Relaxed surfaces of Ge3Hg5Ga16As24 (Pmm2)

Miller indices refer to the conventional cell with roughly a = 12.2 Å, b = 16.3 Å, c = 5.8 Å. A slab's termination, or an adsorbate's site, needn't be the most stable one. Unless it was free, the lattice is the bulk crystal's, which may come from another functional.

A (100) slab with O added as an adsorbate (48 As, 32 Ga, 6 Ge, 10 Hg and 1 O atoms), relaxed in r2SCAN with the first 48 atoms held:
97
Lattice="11.6461 0 0 0 16.2102 0 0 0 24.3023" pbc="T T F"
As 4.317 2.028 5.627
As 10.14 2.028 5.627
As 4.317 14.182 5.627
As 10.14 14.182 5.627
As 4.266 6.075 5.664
As 10.089 6.075 5.664
As 4.266 10.135 5.664
As 10.089 10.135 5.664
Ga 5.492 0 6.328
Ga 11.315 0 6.328
Ga 5.473 4.059 6.328
Ga 11.296 4.059 6.328
Ga 5.444 8.105 6.307
Ga 11.267 8.105 6.307
Ga 5.473 12.151 6.328
Ga 11.296 12.151 6.328
Ga 3.008 2.039 7.737
Ga 8.831 2.039 7.737
Ga 3.008 14.171 7.737
Ga 8.831 14.171 7.737
Ga 2.961 6.102 7.769
Ga 8.784 6.102 7.769
As 1.497 8.105 7.836
As 7.32 8.105 7.836
Ga 2.961 10.109 7.769
Ga 8.784 10.109 7.769
As 1.582 0 7.854
As 7.405 0 7.854
As 1.552 4.064 7.855
As 7.375 4.064 7.855
As 1.552 12.146 7.855
As 7.375 12.146 7.855
As 4.461 2.041 9.739
As 10.284 2.041 9.739
As 4.461 14.169 9.739
As 10.284 14.169 9.739
Ga 0.004 0 9.789
Ga 5.827 0 9.789
Ga 5.798 4.087 9.784
Ga 11.621 4.087 9.784
As 4.366 6.094 9.826
As 10.189 6.094 9.826
Ga 0.013 8.105 9.849
Ga 5.836 8.105 9.849
As 4.366 10.116 9.826
As 10.189 10.116 9.826
Ga 5.798 12.123 9.784
Ga 11.621 12.123 9.784
Hg 2.719 14.02 11.584
As 1.369 0.023 11.766
Hg 2.883 2.126 11.76
As 7.265 4.165 11.81
Ga 2.908 6.124 11.804
Ga 8.743 6.132 11.789
As 1.468 8.083 11.839
As 7.278 8.094 11.845
Ga 2.899 10.047 11.803
Ga 8.633 10.121 11.768
Hg 8.843 1.993 11.892
As 1.337 4.201 11.864
As 1.292 11.934 11.907
As 7.097 12.115 11.932
Hg 8.863 14.136 11.925
As 7.182 16.179 11.866
As 4.63 2.217 13.752
Ge 5.907 4.253 13.845
As 10.082 10.026 13.763
As 4.066 14.864 13.806
Ge -0.001 4.025 13.937
As 10.134 5.99 13.851
As 4.289 6.107 13.86
As 4.243 10.07 13.884
Ge 0.355 16.034 13.927
Ge 5.988 0.236 13.963
As 10.488 1.835 14.01
Ge 11.518 11.993 13.954
Ge 5.737 11.995 14.096
As 10.347 14.159 14.115
Hg 0.215 8.018 14.2
Hg 6.045 8.105 14.231
O 4.758 13.452 14.66
As 2.449 15.966 15.416
Hg 8.471 2.308 15.537
Hg 2.895 2.654 15.51
Ga 2.502 6.063 15.524
Ga 8.369 6.127 15.502
Ga 2.471 9.902 15.526
Ga 8.382 9.977 15.468
Hg 8.126 14.092 15.65
As 7.021 0.127 16.113
As 6.908 4.279 16.064
Hg 1.852 13.646 16.147
As 1.041 4.21 16.16
As 0.727 11.452 16.198
As 6.99 11.82 16.155
As 1.539 7.974 16.53
As 7.419 8.064 16.509

A (100) slab with O added as an adsorbate (48 As, 32 Ga, 6 Ge, 10 Hg and 1 O atoms), relaxed in r2SCAN with the first 48 atoms held:
97
Lattice="11.6461 0 0 0 16.2102 0 0 0 24.3023" pbc="T T F"
As 1.554 8.105 5.361
As 7.377 8.105 5.361
As 1.091 4.322 5.731
As 6.914 4.322 5.731
As 1.091 11.888 5.731
As 6.914 11.888 5.731
As 1.406 0 5.769
As 7.229 0 5.769
Hg 2.549 2.282 6.234
Hg 8.372 2.282 6.234
Hg 2.549 13.928 6.234
Hg 8.372 13.928 6.234
Ga 2.529 6.171 6.344
Ga 8.352 6.171 6.344
Ga 2.529 10.039 6.344
Ga 8.352 10.039 6.344
Hg 0.252 8.105 7.693
Hg 6.075 8.105 7.693
Ge 0.172 0 7.829
Ge 5.995 0 7.829
As 4.524 2.004 7.895
As 10.347 2.004 7.895
Ge 5.818 4.114 7.893
Ge 11.641 4.114 7.893
Ge 5.818 12.096 7.893
Ge 11.641 12.096 7.893
As 4.524 14.207 7.895
As 10.347 14.207 7.895
As 4.314 6.072 7.975
As 10.137 6.072 7.975
As 4.314 10.138 7.975
As 10.137 10.138 7.975
As 1.377 0 9.968
As 7.2 0 9.968
Hg 2.903 2.094 9.983
Hg 8.726 2.094 9.983
As 1.352 4.183 9.969
As 7.175 4.183 9.969
Ga 2.891 6.093 9.99
Ga 8.714 6.093 9.99
As 1.529 8.105 10.028
As 7.352 8.105 10.028
Ga 2.891 10.118 9.99
Ga 8.714 10.118 9.99
As 1.352 12.027 9.969
As 7.175 12.027 9.969
Hg 2.903 14.116 9.983
Hg 8.726 14.116 9.983
Ga 5.831 8.113 11.938
Ga 11.645 8.116 11.942
Ga 11.629 0.002 11.99
Ga 5.794 4.056 12.008
Ga 11.606 4.092 11.981
As 4.38 6.094 11.97
As 10.166 6.096 11.999
As 4.335 10.115 11.998
As 10.159 10.127 12.002
Ga 5.772 12.123 11.986
Ga 11.607 12.137 11.993
Ga 5.78 16.201 11.968
As 4.385 2.026 12.128
As 10.245 2.048 12.131
As 4.394 14.162 12.109
As 10.23 14.173 12.103
As 1.595 4.123 13.857
As 1.512 12.138 13.948
As 7.309 12.109 13.938
As 7.343 16.168 13.938
As 7.361 4.029 13.962
Ga 2.993 6.14 14.002
Ga 8.746 6.088 14.033
As 1.477 8.107 13.96
As 7.285 8.087 13.967
Ga 8.74 10.089 14.047
As 1.481 16.196 14.001
Ga 2.929 2.025 14.15
Ga 8.789 1.965 14.127
Ga 2.93 10.114 14.05
Ga 8.756 14.114 14.087
Ga 2.941 14.181 14.112
Ga 5.443 4.045 15.471
Ga 11.531 4.426 15.512
Ga 5.413 8.101 15.503
Ga 11.24 8.121 15.475
Ga 11.253 12.049 15.452
Ga 5.421 12.143 15.482
Ga 11.168 15.959 15.48
Ga 5.439 16.19 15.474
As 4.238 6.068 16.137
As 4.294 2.02 16.214
As 10.026 6.148 16.166
As 4.228 10.123 16.157
As 10.044 10.087 16.155
As 10.03 13.974 16.211
As 4.271 14.169 16.208
As 9.966 1.7 16.326
O 11.367 2.81 16.28

A (100) slab (48 As, 32 Ga, 6 Ge and 10 Hg atoms), relaxed in r2SCAN with the first 48 atoms held:
96
Lattice="11.6461 0 0 0 16.2102 0 0 0 24.3023" pbc="T T F"
As 4.317 2.028 5.627
As 10.14 2.028 5.627
As 4.317 14.182 5.627
As 10.14 14.182 5.627
As 4.266 6.075 5.664
As 10.089 6.075 5.664
As 4.266 10.135 5.664
As 10.089 10.135 5.664
Ga 5.492 0 6.328
Ga 11.315 0 6.328
Ga 5.473 4.059 6.328
Ga 11.296 4.059 6.328
Ga 5.444 8.105 6.307
Ga 11.267 8.105 6.307
Ga 5.473 12.151 6.328
Ga 11.296 12.151 6.328
Ga 3.008 2.039 7.737
Ga 8.831 2.039 7.737
Ga 3.008 14.171 7.737
Ga 8.831 14.171 7.737
Ga 2.961 6.102 7.769
Ga 8.784 6.102 7.769
As 1.497 8.105 7.836
As 7.32 8.105 7.836
Ga 2.961 10.109 7.769
Ga 8.784 10.109 7.769
As 1.582 0 7.854
As 7.405 0 7.854
As 1.552 4.064 7.855
As 7.375 4.064 7.855
As 1.552 12.146 7.855
As 7.375 12.146 7.855
As 4.461 2.041 9.739
As 10.284 2.041 9.739
As 4.461 14.169 9.739
As 10.284 14.169 9.739
Ga 0.004 0 9.789
Ga 5.827 0 9.789
Ga 5.798 4.087 9.784
Ga 11.621 4.087 9.784
As 4.366 6.094 9.826
As 10.189 6.094 9.826
Ga 0.013 8.105 9.849
Ga 5.836 8.105 9.849
As 4.366 10.116 9.826
As 10.189 10.116 9.826
Ga 5.798 12.123 9.784
Ga 11.621 12.123 9.784
Hg 2.822 14.053 11.687
As 1.386 0.01 11.763
Hg 2.896 2.112 11.775
As 7.272 4.144 11.808
Ga 2.898 6.126 11.803
Ga 8.74 6.121 11.796
As 1.464 8.1 11.847
As 7.267 8.09 11.845
Ga 2.887 10.077 11.798
Ga 8.628 10.113 11.77
Hg 8.871 1.986 11.919
As 1.343 4.191 11.863
As 1.3 11.977 11.893
As 7.077 12.116 11.928
Hg 8.831 14.121 11.89
As 7.187 16.174 11.865
As 4.66 2.119 13.749
Ge 5.921 4.194 13.85
As 10.019 10.052 13.795
Ge 0 4.004 13.94
As 10.131 5.981 13.858
As 4.29 6.067 13.852
As 4.226 10.175 13.882
Ge 11.519 11.977 13.935
As 4.227 14.567 13.895
Ge 0.43 16.006 13.942
Ge 6 0.082 13.972
As 10.513 1.806 14.041
Ge 5.629 12.211 14.041
As 10.394 14.157 14.047
Hg 0.17 8.03 14.191
Hg 5.977 8.137 14.197
Ga 8.241 10.074 15.442
As 2.612 15.809 15.419
Hg 2.921 2.627 15.472
Ga 2.511 6.03 15.517
Ga 8.344 6.173 15.488
Ga 2.447 9.887 15.502
Hg 8.451 2.242 15.564
Hg 8.289 14.086 15.621
As 7.054 0.072 16.123
As 6.941 4.28 16.054
As 6.867 11.963 16.113
As 1.064 4.165 16.159
As 0.681 11.405 16.197
Hg 1.84 13.579 16.203
As 1.537 7.947 16.5
As 7.35 8.112 16.473

A (100) slab with H added as an adsorbate (48 As, 32 Ga, 6 Ge, 1 H and 10 Hg atoms), relaxed in r2SCAN with the first 48 atoms held:
97
Lattice="11.6461 0 0 0 16.2102 0 0 0 24.3023" pbc="T T F"
As 4.317 2.028 5.627
As 10.14 2.028 5.627
As 4.317 14.182 5.627
As 10.14 14.182 5.627
As 4.266 6.075 5.664
As 10.089 6.075 5.664
As 4.266 10.135 5.664
As 10.089 10.135 5.664
Ga 5.492 0 6.328
Ga 11.315 0 6.328
Ga 5.473 4.059 6.328
Ga 11.296 4.059 6.328
Ga 5.444 8.105 6.307
Ga 11.267 8.105 6.307
Ga 5.473 12.151 6.328
Ga 11.296 12.151 6.328
Ga 3.008 2.039 7.737
Ga 8.831 2.039 7.737
Ga 3.008 14.171 7.737
Ga 8.831 14.171 7.737
Ga 2.961 6.102 7.769
Ga 8.784 6.102 7.769
As 1.497 8.105 7.836
As 7.32 8.105 7.836
Ga 2.961 10.109 7.769
Ga 8.784 10.109 7.769
As 1.582 0 7.854
As 7.405 0 7.854
As 1.552 4.064 7.855
As 7.375 4.064 7.855
As 1.552 12.146 7.855
As 7.375 12.146 7.855
As 4.461 2.041 9.739
As 10.284 2.041 9.739
As 4.461 14.169 9.739
As 10.284 14.169 9.739
Ga 0.004 0 9.789
Ga 5.827 0 9.789
Ga 5.798 4.087 9.784
Ga 11.621 4.087 9.784
As 4.366 6.094 9.826
As 10.189 6.094 9.826
Ga 0.013 8.105 9.849
Ga 5.836 8.105 9.849
As 4.366 10.116 9.826
As 10.189 10.116 9.826
Ga 5.798 12.123 9.784
Ga 11.621 12.123 9.784
As 1.351 -0.001 11.844
Hg 2.951 2.073 11.839
Hg 8.76 2.054 11.832
As 7.183 4.172 11.838
Ga 2.889 6.118 11.792
Ga 8.709 6.122 11.784
As 1.466 8.105 11.839
As 7.283 8.105 11.843
Ga 2.892 10.09 11.796
Ga 8.71 10.088 11.785
As 7.186 12.039 11.837
Hg 2.95 14.137 11.838
Hg 8.768 14.153 11.841
As 1.351 4.164 11.853
As 1.353 12.043 11.854
As 7.156 16.207 11.867
As 4.274 6.062 13.838
As 10.112 6.064 13.822
As 10.117 10.137 13.82
As 4.278 10.157 13.843
As 4.53 2.026 13.948
As 10.322 2.001 13.949
Ge 5.815 4.123 13.895
Ge 11.622 4.111 13.914
Ge 5.828 12.094 13.898
Ge 11.623 12.091 13.915
As 4.54 14.193 13.946
Ge 0.116 16.199 13.923
Ge 5.984 0.011 14.006
As 10.318 14.19 13.962
Hg 0.191 8.1 14.195
Hg 5.986 8.109 14.195
Ga 2.485 6.158 15.477
Ga 8.333 6.166 15.459
Ga 8.341 10.042 15.46
Ga 2.486 10.053 15.482
Hg 8.346 2.292 15.597
Hg 2.629 2.472 15.598
Hg 2.642 13.718 15.589
Hg 8.317 13.989 15.615
As 1.604 16.203 15.852
As 7.152 0.027 16.104
As 1.003 4.345 16.119
As 6.876 4.332 16.077
As 1 11.865 16.124
As 6.905 11.891 16.069
As 1.553 8.104 16.477
As 7.38 8.106 16.462
H 0.425 16.204 16.808

A (100) slab (48 As, 32 Ga, 6 Ge and 10 Hg atoms), relaxed in r2SCAN with the first 48 atoms held:
96
Lattice="11.6461 0 0 0 16.2102 0 0 0 24.3023" pbc="T T F"
As 4.317 2.028 5.627
As 10.14 2.028 5.627
As 4.317 14.182 5.627
As 10.14 14.182 5.627
As 4.266 6.075 5.664
As 10.089 6.075 5.664
As 4.266 10.135 5.664
As 10.089 10.135 5.664
Ga 5.492 0 6.328
Ga 11.315 0 6.328
Ga 5.473 4.059 6.328
Ga 11.296 4.059 6.328
Ga 5.444 8.105 6.307
Ga 11.267 8.105 6.307
Ga 5.473 12.151 6.328
Ga 11.296 12.151 6.328
Ga 3.008 2.039 7.737
Ga 8.831 2.039 7.737
Ga 3.008 14.171 7.737
Ga 8.831 14.171 7.737
Ga 2.961 6.102 7.769
Ga 8.784 6.102 7.769
As 1.497 8.105 7.836
As 7.32 8.105 7.836
Ga 2.961 10.109 7.769
Ga 8.784 10.109 7.769
As 1.582 0 7.854
As 7.405 0 7.854
As 1.552 4.064 7.855
As 7.375 4.064 7.855
As 1.552 12.146 7.855
As 7.375 12.146 7.855
As 4.461 2.041 9.739
As 10.284 2.041 9.739
As 4.461 14.169 9.739
As 10.284 14.169 9.739
Ga 0.004 0 9.789
Ga 5.827 0 9.789
Ga 5.798 4.087 9.784
Ga 11.621 4.087 9.784
As 4.366 6.094 9.826
As 10.189 6.094 9.826
Ga 0.013 8.105 9.849
Ga 5.836 8.105 9.849
As 4.366 10.116 9.826
As 10.189 10.116 9.826
Ga 5.798 12.123 9.784
Ga 11.621 12.123 9.784
Hg 2.927 2.065 11.824
Hg 8.76 2.057 11.837
As 1.354 4.172 11.843
As 7.178 4.165 11.846
Ga 2.889 6.121 11.787
Ga 8.714 6.117 11.79
As 1.466 8.105 11.838
As 7.293 8.104 11.833
Ga 2.89 10.089 11.789
Ga 8.714 10.092 11.789
As 1.356 12.039 11.844
As 7.178 12.046 11.845
Hg 2.933 14.144 11.828
Hg 8.765 14.151 11.842
As 1.341 16.208 11.858
As 7.156 16.208 11.866
As 4.295 6.071 13.818
As 10.116 6.062 13.828
As 4.298 10.145 13.821
As 10.118 10.139 13.824
As 4.505 2.012 13.931
As 10.345 2.001 13.944
Ge 5.807 4.118 13.913
Ge 11.638 4.112 13.912
Ge 5.814 12.097 13.916
Ge 11.637 12.089 13.911
As 4.513 14.209 13.935
Ge 5.97 0.009 14.017
As 10.337 14.192 13.954
Ge 0.156 16.199 13.999
Hg 0.19 8.1 14.195
Hg 6.015 8.107 14.181
Ga 2.518 6.168 15.456
Ga 8.331 6.16 15.461
Ga 2.519 10.037 15.457
Ga 8.336 10.048 15.46
Hg 2.524 2.278 15.593
Hg 8.365 2.292 15.585
Hg 2.536 13.906 15.59
Hg 8.339 13.973 15.6
As 7.176 0.022 16.09
As 1.076 4.33 16.079
As 6.883 4.321 16.086
As 1.07 11.871 16.082
As 6.903 11.896 16.08
As 1.404 16.199 16.053
As 1.569 8.103 16.468
As 7.38 8.106 16.457
